Relaxed surfaces of Ti3V2N5 (P63/mmc)

Miller indices refer to the conventional cell with roughly a = 3.0 Å, c = 24.6 Å. A slab's termination, or an adsorbate's site, needn't be the most stable one. Unless it was free, the lattice is the bulk crystal's, which may come from another functional.

A (10-12) slab (60 N, 36 Ti and 24 V atoms), relaxed in r2SCAN:
120
Lattice="2.9535 0 0 0 24.9996 0 0 0 33.0807" pbc="T T F"
N 0 19.876 7.757
V 1.477 21.194 8.197
N 0 22.594 8.482
V 1.477 18.83 8.645
N 0 12.431 9.073
Ti 1.477 23.818 9.197
N 0 17.654 9.468
N 0 0.258 9.648
Ti 1.477 11.559 9.965
N 1.477 20.31 9.999
Ti 0 13.962 10.219
Ti 1.477 1.563 10.358
Ti 1.477 16.726 10.505
V 0 21.704 10.478
N 0 2.989 10.768
N 0 10.418 11.035
V 0 19.201 11.013
N 1.477 23.045 11.018
N 1.477 13.047 11.323
Ti 1.477 4.287 11.521
N 0 15.633 11.607
Ti 0 24.357 11.651
N 0 5.703 11.958
N 1.477 18.159 11.992
N 1.477 0.748 12.178
V 1.477 9.615 12.194
N 0 20.795 12.418
Ti 0 12.033 12.462
V 1.477 6.925 12.716
Ti 1.477 14.625 12.732
Ti 0 2.109 12.782
V 1.477 22.181 12.97
N 0 8.405 13.1
Ti 0 17.167 13.056
N 1.477 3.5 13.338
V 1.477 19.72 13.478
N 0 23.535 13.537
N 1.477 11.028 13.554
N 0 13.593 13.849
Ti 0 4.868 13.952
Ti 1.477 24.88 14.111
N 1.477 16.163 14.174
N 1.477 6.223 14.545
N 0 18.701 14.514
V 0 10.012 14.612
N 0 1.252 14.725
N 1.477 21.308 14.9
Ti 1.477 12.549 14.955
V 0 7.572 15.114
Ti 1.477 2.65 15.254
Ti 0 15.14 15.277
V 0 22.707 15.456
Ti 1.477 17.736 15.599
N 1.477 8.964 15.675
N 0 4.016 15.885
N 0 11.558 16.042
V 0 20.239 15.958
N 1.477 24.059 16.034
Ti 1.477 5.422 16.438
N 1.477 14.102 16.372
Ti 0 0.385 16.644
N 0 16.705 16.708
N 0 6.748 17.048
N 1.477 19.249 17.039
V 1.477 10.568 17.123
N 1.477 1.792 17.198
N 0 21.843 17.406
Ti 0 13.071 17.481
V 1.477 8.1 17.625
Ti 0 3.157 17.828
Ti 1.477 15.667 17.803
V 1.477 23.235 17.968
Ti 0 18.258 18.126
N 0 9.499 18.181
N 1.477 4.555 18.356
V 1.477 20.795 18.469
N 0 24.584 18.537
N 1.477 12.106 18.566
N 0 14.644 18.906
Ti 0 5.927 18.971
Ti 1.477 0.939 19.13
N 1.477 17.214 19.231
N 1.477 7.272 19.545
N 0 19.779 19.527
V 0 11.087 19.603
N 0 2.307 19.743
Ti 1.477 13.64 20.024
N 1.477 22.401 19.982
V 0 8.626 20.111
Ti 1.477 3.699 20.3
Ti 0 16.182 20.348
V 0 23.882 20.366
Ti 1.477 18.773 20.619
N 1.477 10.012 20.663
N 0 5.059 20.904
V 0 21.192 20.888
N 1.477 0.104 21.124
N 0 12.648 21.089
Ti 1.477 6.45 21.43
N 1.477 15.173 21.472
Ti 0 1.52 21.561
N 0 17.759 21.758
N 1.477 20.387 22.047
N 0 7.763 22.063
V 1.477 11.606 22.068
N 1.477 2.818 22.314
V 1.477 9.103 22.603
Ti 0 14.081 22.575
Ti 0 4.245 22.724
Ti 1.477 16.843 22.861
N 0 10.497 23.082
Ti 0 19.246 23.117
N 1.477 5.549 23.433
N 1.477 13.153 23.612
Ti 0 6.989 23.885
N 1.477 18.373 24.008
V 0 11.977 24.435
N 1.477 8.213 24.599
V 0 9.613 24.884
N 1.477 10.932 25.323
